Relaxed structures: amorphous Zr51Hf49 oxynitride with 27% N

A learned potential made each cell by melting and quenching, and DFT then relaxed it at 0 K.

A cell of the glass, with its volume free (Hf18N18O47Zr19), relaxed in r2SCAN+rVV10:
102
Lattice="10.8841 0 0 0 10.8841 0 0 0 10.8841" pbc="T T T"
Hf 10.867 0.368 0.183
Hf 8.528 2.797 0.163
Zr 3.123 8.873 0.155
O 4.571 3.689 0.441
Zr 0.957 3.506 0.542
N 6.851 1.352 0.637
N 7.411 6.73 0.595
N 6.469 9.443 0.551
O 9.271 9.732 0.672
Hf 6.285 4.982 0.882
O 4.258 7.383 1.001
N 10.237 6.958 1.182
O 10.37 2.109 1.283
N 2.401 5.089 1.297
O 3.719 10.368 1.443
N 7.842 3.929 1.802
Zr 7.637 8.363 1.825
Zr 5.657 0.005 2.064
O 1.924 2.549 2.088
O 1.908 8.279 2.085
Zr 10.61 8.839 2.117
N 0.665 10.755 2.186
Hf 3.755 3.554 2.382
Hf 1.132 6.231 2.422
O 0.074 4.503 2.571
N 5.024 1.981 2.731
N 5.268 5.113 2.827
Hf 9.062 5.224 2.774
O 6.031 8.888 2.988
Hf 4.315 6.824 3.144
Zr 2.467 10.15 3.086
Hf 0.318 1.726 3.266
O 8.953 9.32 3.316
Zr 7.192 2.616 3.377
O 7.818 6.758 3.44
O 9.114 1.687 3.469
N 10.671 7.3 3.738
O 6.919 0.38 3.778
O 4.373 10.518 4.014
O 2.188 0.94 4.243
N 2.471 6.157 4.178
O 3.315 3.353 4.364
N 8.391 4.277 4.394
Zr 4.419 1.654 4.789
Zr 8.97 7.811 4.78
Zr 8.755 0.237 4.859
N 5.288 7.318 4.861
O 1.937 9.145 4.856
O 10.734 0.173 5.007
O 0.351 2.935 4.971
Zr 5.845 9.463 5.036
N 6.048 3.009 5.096
Hf 6.64 5.284 5.177
Hf 1.811 4.251 5.344
Hf 1.093 7.297 5.401
O 7.857 9.392 5.787
O 0.174 5.424 5.89
Zr 1.64 0.018 6.064
Zr 9.56 3.925 6.22
O 7.968 6.788 6.247
O 5.68 0.535 6.255
N 8.572 1.574 6.435
O 10.345 8.109 6.381
O 5.113 5.287 6.562
Hf 4.211 7.123 6.624
O 4.61 9.145 6.637
O 3.299 1.168 6.69
Hf 6.686 2.318 6.918
N 7.613 4.252 6.967
O 2.447 3.847 7.088
O 2.196 7.276 7.132
O 0.925 1.25 7.492
Hf 8.739 8.054 7.778
O 2.301 9.882 7.76
Zr 9.882 1.214 7.986
O 10.218 3.202 7.961
Zr 4.456 10.728 7.954
O 5.466 7.161 8.121
O 5.342 3.243 8.226
O 10.223 9.869 8.212
Hf 6.329 5.116 8.302
Hf 2.272 2.408 8.446
Zr 0.995 8.576 8.598
O 6.319 0.742 8.821
O 7.795 6.567 8.942
O 7.444 9.126 8.89
O 10.227 7.275 9
O 3.762 1.345 9.338
O 4.451 9.275 9.566
O 2.149 4.073 9.727
N 9.217 1.117 9.934
O 2.273 7.307 9.89
N 7.1 3.863 10.05
Zr 6.121 7.847 9.958
Zr 5.518 2.318 10.079
O 5.247 5.818 10.09
O 1.12 1.789 10.154
Hf 7.625 10.699 10.26
Zr 3.231 5.606 10.444
Hf 9.28 6.186 10.431
O 1.219 9.647 10.425
O 10.007 4.339 10.712

A cell of the glass, with its volume free (Hf17N16O46Zr18), relaxed in r2SCAN+rVV10:
97
Lattice="10.6698 0 0 0 10.6698 0 0 0 10.6698" pbc="T T T"
O 4.96 2.255 0.026
Zr 8.32 9.432 0.076
N 4.208 10.234 0.159
N 6.859 5.243 0.392
Hf 2.449 8.836 0.403
Hf 0.02 6.283 0.536
N 2.274 2.202 0.639
O 6.765 8.019 0.559
O 1.065 10.264 0.681
O 1.712 5.092 0.997
N 4.061 7.531 1.025
Hf 6.468 3.265 1.079
N 9.333 7.84 1.229
O 10.406 2.701 1.274
O 7.09 10.363 1.496
Zr 3.769 1.143 1.59
Zr 5.387 9.067 1.844
N 4.386 4.336 2.009
Zr 7.739 6.379 1.958
O 7.969 2.229 2.1
Hf 1.415 3.394 2.144
N 9.628 5.291 2.09
Hf 3.189 5.991 2.142
O 1.411 7.764 2.05
O 3.315 9.852 2.446
O 5.481 1.92 2.479
O 7.063 4.412 2.97
O 6.093 7.369 2.961
Hf 9.158 3.579 3.052
Zr 10.119 8.218 3.126
O 2.726 2.033 3.217
Hf 7.287 0.686 3.285
O 1.944 4.73 3.636
O 0.237 2.799 3.769
Zr 5.255 3.671 3.75
O 8.737 9.861 3.813
N 5.768 9.984 3.813
O 8.451 7.256 3.915
Zr 2.429 8.844 3.873
O 3.24 6.949 3.992
O 0.624 9.695 4.085
O 0.404 6.911 4.557
Hf 6.657 8.27 4.678
O 8.664 1.611 4.783
O 6.163 1.977 4.782
Zr 1.926 2.692 4.941
O 8.926 4.424 5.018
O 3.741 3.974 5.096
O 3.415 9.756 5.322
Zr 9.925 0.019 5.415
Hf 2.434 5.71 5.45
Zr 9.436 6.321 5.571
Zr 5.203 0.357 5.77
O 6.193 4.418 5.758
O 5.067 7.605 5.807
O 0.924 1.161 5.966
Hf 7.696 2.988 6.012
O 3.535 1.76 6.053
O 6.776 9.753 6.202
O 1.227 4.179 6.269
O 7.595 7.204 6.326
O 9.788 8.677 6.364
N 2.039 7.187 6.945
Hf 4.735 3.316 7.002
O 3.82 5.241 7.102
Zr 3.56 8.695 7.131
Zr 5.825 6.262 7.176
O 9.019 0.218 7.251
N 6.336 1.849 7.386
O 10.195 6.057 7.397
Zr 2.225 0.93 7.612
Hf 8.039 8.963 7.604
N 4.25 10.539 7.686
N 8.806 3.302 7.763
Zr 0.073 4.12 8.027
Hf 0.468 8.166 8.031
N 1.725 9.728 8.084
O 5.968 4.475 8.316
O 3.628 2.412 8.513
N 4.548 7.44 8.522
Hf 8.137 1.418 8.654
O 0.732 2 8.735
Hf 2.779 6.222 8.721
O 7.154 6.696 8.746
O 1.84 4.439 9.014
O 9.371 8.571 9.094
N 7.062 10.173 9.102
Zr 5.232 0.536 9.27
Hf 7.811 4.716 9.278
O 9.819 5.088 9.781
N 1.4 7.389 9.832
O 7.512 2.813 10.078
O 4.028 5.376 10.133
Zr 3.324 3.523 10.199
O 9.203 0.583 10.257
Hf 5.511 6.758 10.257
Zr 0.393 1.307 10.651

A cell of the glass, with its volume free (Hf18N18O47Zr19), relaxed in r2SCAN+rVV10:
102
Lattice="10.9101 0 0 0 10.9101 0 0 0 10.9101" pbc="T T T"
Hf 4.243 10.439 0.025
Zr 5.076 5.775 0.055
Zr 7.151 1.061 0.351
O 10.627 8.902 0.472
Hf 10.328 2.054 0.747
Hf 1.764 4.855 0.675
O 2.702 9.236 0.721
N 9.017 0.27 0.828
O 8.537 3.11 0.771
O 7.142 5.361 0.757
O 1.174 6.871 0.812
O 5.396 7.588 0.843
O 8.283 8.136 0.847
Hf 4.238 2.692 0.936
O 0.79 0.424 1.194
Zr 10.075 6.9 1.341
N 5.977 10.345 1.263
O 3.33 6.03 1.636
O 5.129 4.382 1.74
O 10.898 4.896 1.705
O 3.614 0.868 1.849
N 6.158 2.092 1.97
O 2.479 3.203 1.967
Zr 6.65 8.505 2.091
Hf 7.137 3.873 2.241
Zr 2.322 7.833 2.217
Hf 10.167 9.985 2.284
N 10.738 2.407 2.676
Hf 1.71 1.485 2.806
N 0.311 8.204 2.946
O 9.125 6.216 3.043
Zr 5.296 0.517 3.067
O 8.488 9.387 3.206
Zr 4.53 5.482 3.422
Hf 10.303 4.353 3.541
O 3.169 9.428 3.64
O 8.518 3.192 3.689
N 5.868 7.145 3.737
N 0.178 0.055 3.872
O 5.931 9.717 3.937
N 6.354 4.462 4.141
O 3.121 6.935 4.069
O 7.692 0.86 4.373
O 0.74 5.693 4.38
Zr 9.742 1.539 4.534
Hf 10.385 7.27 4.576
O 2.532 1.254 4.659
O 3.398 4.249 4.694
O 5.112 1.733 4.754
Zr 7.337 6.209 4.933
Zr 4.457 8.415 5.047
Zr 1.747 10.095 5.019
O 0.004 3.125 5.149
Hf 7.792 9.791 5.118
Zr 6.851 2.658 5.236
O 9.24 5.334 5.286
O 8.627 7.927 5.378
Zr 2.299 5.622 5.864
O 0.589 8.364 5.888
Hf 3.628 2.633 6.031
O 8.664 2.503 6.301
O 6.291 9.186 6.384
N 9.188 10.677 6.444
N 3.393 9.597 6.468
N 3.813 6.907 6.56
O 5.543 3.476 6.726
O 6.545 6.13 6.671
Zr 9.916 4.084 6.752
O 1.076 10.836 6.79
O 6.889 1.257 7.259
N 3.16 4.329 7.334
N 0.632 5.257 7.252
O 2.189 2.057 7.444
Hf 10.577 9.531 7.412
O 4.493 1.141 7.492
Zr 4.959 5.421 7.655
Hf 2.765 0.184 7.925
Hf 5.936 10.437 7.864
Hf 8.914 1.162 8.03
O 10.489 2.681 8.192
Hf 3.368 8.144 8.169
O 8.974 5.136 8.271
Zr 5.84 2.527 8.64
Hf 1.495 3.633 8.576
O 9.651 8.142 8.645
O 1.549 8.864 8.745
Zr 10.582 6.328 8.835
N 4.431 9.656 9.047
N 10.364 10.758 9.174
O 4.299 6.674 9.253
N 7.435 10.61 9.302
O 7.796 2.444 9.392
N 6.062 4.538 9.358
O 1.322 5.427 9.674
O 2.528 0.456 9.934
Zr 8.05 4.495 10.041
Zr 8.852 9.49 10.204
N 5.114 1.505 10.31
Hf 1.051 10.074 10.423
O 9.585 5.901 10.537
O 0.832 3.078 10.583
O 3.512 4.13 10.573

A cell of the glass, with its volume free (Hf19N18O49Zr19), relaxed in r2SCAN+rVV10:
105
Lattice="10.8756 0 0 0 10.8756 0 0 0 10.8756" pbc="T T T"
Hf 2.798 2.087 0.168
O 2.358 4.237 0.205
N 7.888 9.987 0.212
O 0.66 6.277 0.475
O 6.414 4.531 0.623
N 3.296 6.542 0.593
Zr 5.899 0.23 0.681
O 1.669 0.517 0.847
Zr 4.319 8.293 0.899
O 8.911 3.962 1.073
O 8.798 6.854 1.056
O 4.743 1.947 1.337
O 6.355 7.407 1.25
O 10.632 9.296 1.342
Hf 9.085 10.684 1.711
Hf 10.589 7.386 1.847
Hf 7.478 5.598 1.913
O 10.208 1.509 1.994
O 0.355 4.269 2.001
Zr 2.246 5.226 2.019
O 7.387 0.958 2.087
O 2.333 2.565 2.118
O 4.298 4.749 2.103
N 5.132 9.874 2.139
Zr 1.256 0.913 2.927
O 1.33 6.8 2.99
O 4.388 7.52 2.961
Zr 4.192 2.796 3.051
Hf 9.818 3.327 3.091
Hf 6.467 8.395 3.116
O 2.289 10.122 3.112
O 8.191 9.519 3.189
O 8.288 4.602 3.527
O 9.748 7.352 3.716
N 6.747 6.486 3.795
Zr 6.996 0.407 4.013
O 5.608 3.965 4.028
O 2.778 4.542 4.044
Hf 4.756 5.816 4.145
Zr 3.66 9.141 4.108
O 10.384 10.67 4.055
O 5.364 1.5 4.308
O 0.248 2.299 4.337
O 2.851 1.775 4.427
N 8.329 2.108 4.535
O 10.58 4.827 4.652
N 5.712 9.522 4.768
Hf 8.673 6.063 4.99
Hf 9.679 8.993 4.955
Zr 1.062 6.408 5.099
O 3.279 7.236 5.101
O 0.9 8.501 5.212
Zr 6.955 3.384 5.383
Zr 1.773 3.267 5.53
Hf 9.744 1.063 5.641
O 8.152 10.534 5.627
O 3.129 10.249 5.796
O 8.069 7.923 5.89
Hf 4.182 1.135 5.997
O 5.195 5.489 6.181
O 0.826 0.826 6.383
N 8.057 4.766 6.519
N 10.258 6.647 6.515
N 2.071 5.23 6.55
O 5.922 2.312 6.7
Hf 6.517 9.309 6.726
Hf 1.449 9.762 6.786
O 10.237 9.621 6.863
Hf 3.657 6.625 7.035
N 3.141 2.561 7.053
O 0.342 3.246 7.176
O 5.507 7.723 7.405
O 9.26 1.289 7.626
Zr 9.967 4.851 7.582
N 5.199 10.826 7.588
O 2.702 8.313 7.809
Zr 6.636 5.852 7.907
Hf 9.57 7.966 7.987
Hf 0.364 1.414 8.37
Hf 2.324 4.03 8.416
N 7.857 9.184 8.45
Zr 5.325 2.022 8.651
N 1.817 10.742 8.672
O 6.336 4.036 8.847
N 8.406 6.48 8.84
N 3.423 5.758 8.889
Hf 3.822 9.868 8.948
O 0.662 5.328 9.034
Zr 8.326 0.127 9.216
O 9.451 3.721 9.339
O 0.19 8.245 9.346
O 3.994 3.231 9.648
N 1.179 2.656 9.75
O 5.879 6.553 9.778
O 10.221 0.361 9.909
N 6.943 1.583 9.911
Hf 1.974 6.976 9.852
O 4.19 0.706 10.062
Zr 7.7 3.469 10.301
Zr 7.327 7.971 10.251
O 5.425 9.256 10.253
N 2.719 8.88 10.53
Zr 0.974 9.954 10.455
Zr 4.528 5.113 10.647
Zr 0.099 4.2 10.767

A cell of the glass, with its volume free (Hf18N18O47Zr19), relaxed in r2SCAN+rVV10:
102
Lattice="10.8846 0 0 0 10.8846 0 0 0 10.8846" pbc="T T T"
Zr 8.785 3.131 0.355
O 4.756 3.373 0.367
Hf 9.306 7.285 0.377
O 10.871 2.963 0.643
N 2.092 1.048 0.725
O 9.608 5.156 0.714
Zr 6.312 5.598 0.719
O 8.463 9.175 0.724
O 4.711 0.574 1.03
O 2.464 3.887 1.001
Hf 0.686 4.752 1.199
Zr 1.903 7.736 1.236
O 5.721 8.686 1.481
N 10.835 7.716 1.725
Hf 3.469 2.235 1.783
N 7.937 6.588 1.774
Zr 9.25 10.739 1.827
O 7.385 4.001 1.855
O 8.855 1.862 2.007
O 5.366 6.162 2.475
O 7.003 0.123 2.611
O 2.168 6.203 2.646
O 3.1 8.886 2.695
Hf 4.927 10.183 2.691
O 0.095 10.253 2.877
O 10.802 4.319 3.012
Hf 8.805 5.149 3.007
Hf 6.85 7.745 3.036
Zr 7.06 2.171 3.06
O 5.167 3.041 3.109
N 3.587 0.655 3.512
O 8.525 9.01 3.479
O 2.607 3.067 3.599
Hf 10.395 8.243 3.914
Hf 1.856 10.426 3.876
Zr 5.752 5.002 4.125
O 10.012 6.314 4.227
Hf 2.902 7.189 4.199
N 5.771 9.082 4.259
O 7.841 3.66 4.36
N 7.386 6.256 4.44
O 9.165 0.584 4.559
Zr 1.251 4.116 4.599
N 1.447 8.57 4.797
Hf 7.406 10.452 4.762
N 6.378 1.395 4.924
Hf 4.203 2.134 4.907
N 4.56 6.384 5.139
O 2.126 5.716 5.431
N 1.348 0.248 5.749
O 10.739 3.191 5.656
N 5.306 3.828 5.836
Hf 10.393 1.146 6.037
Zr 8.857 6.257 6.059
N 9.875 8.313 6.075
O 2.723 3.218 6.207
Zr 5.782 7.94 6.16
Hf 7.123 2.884 6.26
O 4.144 0.946 6.565
N 7.02 9.782 6.642
Zr 3.832 5.05 6.692
Hf 0.741 9.338 6.733
O 8.861 2.032 7.039
O 10.674 5.65 6.996
N 4.275 8.989 7.092
N 7.51 7.21 7.249
N 8.115 4.573 7.266
N 9.981 10.568 7.63
Zr 2.564 1.693 7.716
Zr 10.112 3.754 7.721
O 5.039 6.567 7.722
Hf 8.66 8.887 7.714
Zr 5.393 10.618 7.715
O 0.535 2.077 7.86
O 6.664 1.675 7.983
O 1.733 8.153 8.015
O 2.718 5.82 8.409
Zr 6.751 5.671 8.504
O 4.936 4.101 8.577
Zr 0.647 6.41 8.665
Hf 3.677 7.856 8.712
Hf 8.557 0.921 8.804
O 1.919 0.175 8.992
O 4.402 1.086 9.161
O 7.567 10.057 9.162
O 2.473 2.947 9.292
O 0.19 4.609 9.308
O 9.955 7.602 9.281
O 9.481 2.629 9.401
O 4.967 9.393 9.524
Hf 5.776 2.558 9.709
O 7.137 4.25 10.108
Zr 3.315 4.621 10.131
N 7.247 7.013 10.14
Zr 0.664 1.587 10.171
O 4.647 6.195 10.448
O 7.391 1.655 10.547
O 2.734 8.723 10.528
Zr 3.311 10.728 10.49
Zr 6.659 8.879 10.598
O 9.945 0.437 10.795
O 1.651 6.162 10.784

A cell of the glass, with its volume free (Hf17N16O46Zr18), relaxed in r2SCAN+rVV10:
97
Lattice="10.5574 0 0 0 10.5574 0 0 0 10.5574" pbc="T T T"
O 2.962 4.963 0.035
N 6.857 4.931 0.199
N 9.533 5.05 0.343
Hf 1.019 4.187 0.364
Zr 7.051 0.065 0.506
Hf 10.34 6.954 0.685
Zr 10.211 1.18 0.829
Hf 6.622 6.946 0.787
N 1.468 0.136 0.991
O 4.94 0.362 1.429
O 7.436 2.118 1.35
Zr 3.323 6.694 1.426
O 8.479 7.529 1.402
Hf 3.228 1.46 1.566
O 10.136 3.032 1.635
O 9.037 10.349 1.659
Hf 8.128 4.187 1.832
O 1.257 5.869 1.773
O 2.142 3.174 2.047
O 5.234 7.684 2.05
O 2.812 8.406 2.431
O 0.015 7.959 2.544
O 6.73 9.831 2.498
O 4.364 5.412 2.581
O 7.086 5.792 2.634
O 4.659 2.588 2.752
Hf 4.55 9.464 2.926
Zr 8.599 8.878 3.009
Zr 1.252 9.773 2.985
Zr 6.436 1.617 3.105
O 0.139 1.152 3.246
O 9.632 4.739 3.338
N 2.897 0.308 3.413
Hf 0.561 3.166 3.573
O 7.374 3.323 3.608
Zr 3.652 4.013 3.809
Zr 0.496 6.438 4
Hf 5.825 6.532 4.077
O 5.159 0.466 4.332
O 1.725 4.863 4.288
O 7.703 0.5 4.476
N 7.518 8.068 4.55
O 10.139 9.537 4.5
N 4.907 8.358 4.729
O 2.256 2.625 4.806
N 1.551 7.817 5.048
Hf 9.584 0.911 5.056
Zr 8.531 4.244 5.104
N 9.994 2.861 5.324
N 4.288 5.52 5.263
Hf 3.413 0.961 5.45
Zr 6.351 9.799 5.511
O 4.459 2.948 5.628
N 6.943 5.634 5.747
N 9.809 5.996 5.666
Hf 3.418 7.552 5.946
O 0.837 0.732 6.063
O 7.208 2.931 6.249
Zr 8.165 7.194 6.245
O 2.938 9.696 6.242
Hf 0.944 9.311 6.416
Hf 2.631 3.986 6.589
Zr 5.657 4.29 6.627
N 5.27 0.351 6.991
O 2.251 5.966 6.956
O 8.862 0.521 7.069
O 9.837 8.267 7.171
O 7.198 8.837 7.306
O 2.65 1.992 7.424
O 0.812 3.966 7.406
Hf 0.275 6.356 7.509
Zr 0.324 2.022 7.784
O 4.365 7.595 7.794
Zr 7.393 1.737 7.949
O 1.666 8.009 7.98
N 4.058 4.548 8.13
O 8.771 6.146 8.2
O 0.495 10.451 8.433
O 9.054 2.917 8.456
O 6.464 3.603 8.581
Zr 5.491 9.194 8.603
Hf 4.17 1.266 8.675
Zr 8.909 9.414 8.7
Hf 3.002 6.404 8.897
N 6.159 0.768 9.316
Hf 8.316 4.609 9.291
N 3.617 10.05 9.302
O 0.894 5.763 9.394
Zr 1.734 9.466 9.742
O 8.786 0.58 9.819
O 0.757 2.435 9.861
O 10.189 8.476 9.943
Zr 4.922 4.272 10.018
N 6.989 8.738 10.043
O 4.741 6.548 10.287
O 4.024 2.442 10.391
O 2.231 7.632 10.485
